Relaxed surfaces of ZrSO (P213)

Miller indices refer to the conventional cell with roughly a = 5.7 Å. A slab's termination, or an adsorbate's site, needn't be the most stable one. Unless it was free, the lattice is the bulk crystal's, which may come from another functional.

A (111) slab (16 O, 16 S and 16 Zr atoms), relaxed in r2SCAN with the first 18 atoms held:
48
Lattice="8.0931 0 0 4.0466 7.0089 0 0 0 27.1492" pbc="T T F"
Zr 6.647 3.171 11.666
Zr 10.116 4.171 11.666
Zr 7.516 6.676 11.666
O 8.093 4.673 11.785
S 4.047 2.336 11.889
Zr 0 0 12.608
O 2.023 0.28 13.041
O 6.839 1.612 13.041
O 3.278 5.117 13.041
S 9.452 3.121 14.108
S 6.07 4.272 14.108
S 8.758 6.625 14.108
Zr 2.6 0.835 14.97
Zr 6.07 1.834 14.97
Zr 3.47 4.339 14.97
O 4.047 2.336 15.089
S 0 0 15.193
Zr 8.093 4.673 15.912
S 5.612 0.892 7.419
S 2.013 1.703 7.419
S 4.515 4.414 7.419
S 8.093 4.673 8.074
Zr 7.607 2.01 8.459
Zr 10.642 5.582 8.459
Zr 6.031 6.425 8.459
O 0 0 8.642
Zr 4.047 2.336 9.2
O 3.332 0.402 9.73
O 6.079 2.685 9.73
O 2.728 3.922 9.73
S 8.76 1.948 10.829
S 5.4 5.457 10.829
S 10.119 6.613 10.829
O 7.275 2.796 16.36
O 10.128 4.902 16.36
O 6.877 6.32 16.36
S 5.411 0.701 17.346
S 1.948 1.973 17.346
S 4.781 4.335 17.346
Zr 7.365 1.987 18.288
Zr 10.783 5.385 18.288
Zr 6.131 6.646 18.288
S 8.093 4.673 18.578
O 0 0 18.724
Zr 4.047 2.336 19.083
O 3.13 0.624 19.627
O 5.988 2.399 19.627
O 3.022 3.986 19.627

A (110) slab (12 O, 12 S and 12 Zr atoms), relaxed in r2SCAN:
36
Lattice="5.7227 0 0 0 8.0931 0 0 0 26.4453" pbc="T T F"
S 4.867 6.331 7.466
S 3.995 2.595 7.937
O 1.922 5.174 8.224
Zr 5.228 0.514 8.467
O 1.03 1.996 8.781
Zr 0.406 4.051 8.773
Zr 3.204 5.979 9.476
O 3.626 8.074 9.494
Zr 2.427 1.503 10.196
O 4.821 4.805 10.156
S 0.944 7.437 10.246
S 1.886 4.021 10.888
S 4.774 2.017 11.498
O 1.963 1.249 12.224
Zr 5.309 4.636 12.203
S 3.815 6.714 12.205
Zr 0.395 8.085 12.809
O 0.888 6.079 12.995
O 3.75 4.037 13.45
Zr 3.257 2.032 13.636
O 4.824 0.775 14.221
S 0.954 3.402 14.24
Zr 2.448 5.48 14.242
S 1.913 0.007 14.948
S 4.748 6.096 15.557
Zr 5.288 0.52 16.249
S 3.806 2.679 16.199
O 1.96 5.311 16.289
O 0.765 2.042 16.952
Zr 0.342 4.138 16.97
O 3.892 0.028 17.665
Zr 3.267 6.065 17.673
Zr 2.367 1.509 17.978
O 4.783 4.943 18.221
S 1.134 7.521 18.508
S 2.006 3.785 18.979

A (221) slab (24 O, 24 S and 24 Zr atoms), relaxed in r2SCAN with the first 27 atoms held:
72
Lattice="8.0931 0 0 4.0466 12.1397 0 0 0 27.0965" pbc="T T F"
O 6.07 10.022 11.375
S 1.359 0.906 11.628
S 4.047 4.942 11.614
O 3.278 7.931 11.966
Zr 3.47 2.313 12.126
S 8.758 9.673 12.582
O 4.047 0.418 12.786
Zr 10.116 12.042 12.808
Zr 8.093 2.89 12.942
O 6.839 4.559 12.92
Zr 6.647 11.081 13.08
S 6.07 7.409 13.223
O 2.023 3.278 13.283
S 9.452 6.301 13.536
S 4.047 10.338 13.522
O 7.324 1.187 13.874
Zr 3.47 7.708 14.033
S 4.711 2.929 14.49
Zr 6.07 5.298 14.715
O 4.047 5.814 14.694
Zr 8.093 8.285 14.849
O 6.839 9.955 14.828
Zr 2.6 4.336 14.987
S 2.023 0.664 15.13
O 10.116 8.673 15.19
S 8.093 3.594 15.429
S 9.452 11.697 15.443
S 1.735 3.074 7.512
S 5.502 2.233 7.707
Zr 7.515 3.364 8.596
S 4.497 11.05 8.604
Zr 1.935 1.101 9.119
O 2.873 5.704 9.1
Zr 4.02 4.152 9.187
S 7.981 11.494 9.179
Zr 6.481 0.165 9.314
O 7.999 1.593 9.252
O 6.069 4.723 9.353
S 10.057 8.78 9.364
S 5.536 7.775 9.618
O 3.266 2.437 10.066
Zr 7.59 9.05 10.321
S 8.727 4.253 10.7
Zr 10.208 6.632 10.734
O 8.145 7.106 10.809
Zr 4.056 9.579 10.959
O 10.826 11.286 11.032
Zr 6.626 5.735 11.138
S 6.031 2.011 11.295
O 7.266 6.625 15.775
Zr 7.553 0.923 15.949
S 4.754 8.333 16.333
Zr 6.138 10.757 16.611
O 2.778 3.245 16.778
Zr 3.98 1.507 16.882
S 10.02 6.115 16.919
Zr 10.756 9.645 16.906
O 4.067 11.234 16.861
O 6.077 1.88 17.015
S 5.337 4.958 17.223
S 8.086 9.025 17.417
O 7.233 12.005 17.651
Zr 7.293 6.495 17.862
Zr 6.587 3.122 18.494
Zr 1.981 4.139 18.483
S 8.674 1.812 18.588
Zr 3.939 6.947 18.551
O 2.95 8.687 18.6
O 7.995 4.763 18.754
O 5.88 7.156 19.054
S 4.328 2.48 19.331
O 3.015 5.456 19.525

A (201) slab (16 O, 16 S and 16 Zr atoms), relaxed in r2SCAN:
48
Lattice="5.7227 0 0 0 12.7964 0 0 0 24.7507" pbc="T T F"
S 1.516 5.421 7.559
O 3.351 1.553 7.679
O 1.719 11.382 7.652
S 4.218 8.642 8.067
Zr 2.435 3.198 8.379
Zr 2.925 12.681 8.639
Zr 0.428 10.322 8.675
S 0.764 1.394 8.891
Zr 5.627 6.77 9.007
O 1.229 8.413 9.14
S 4.715 4.165 9.222
O 4.73 11.675 9.342
O 1.971 3.733 10.296
O 3.934 6.704 10.353
Zr 2.709 8.321 10.536
S 1.869 11.086 10.562
S 3.734 1.306 10.914
Zr 0.399 2.69 11.127
Zr 3.374 4.906 11.272
S 1.109 6.386 11.3
Zr 5.249 12.112 11.422
S 4.863 9.439 11.554
O 0.844 0.855 11.926
O 4.949 3.986 12.235
O 2.087 8.81 12.515
O 3.705 11.942 12.824
S 2.002 3.357 13.196
Zr 2.388 0.684 13.329
S 3.971 6.411 13.451
Zr 0.512 7.89 13.478
Zr 3.261 10.106 13.623
S 0.872 11.49 13.836
S 4.73 1.711 14.189
Zr 5.57 4.475 14.215
O 1.073 6.093 14.398
O 4.832 9.063 14.455
O 1.868 1.122 15.409
S 1.854 8.631 15.529
O 4.09 4.383 15.61
Zr 2.766 6.027 15.744
S 3.625 11.402 15.86
Zr 0.064 0.115 16.112
Zr 3.289 2.475 16.076
Zr 5.296 9.599 16.372
S 1.356 4.155 16.684
O 4.58 1.414 17.099
O 0.49 11.244 17.071
S 4.377 7.375 17.192
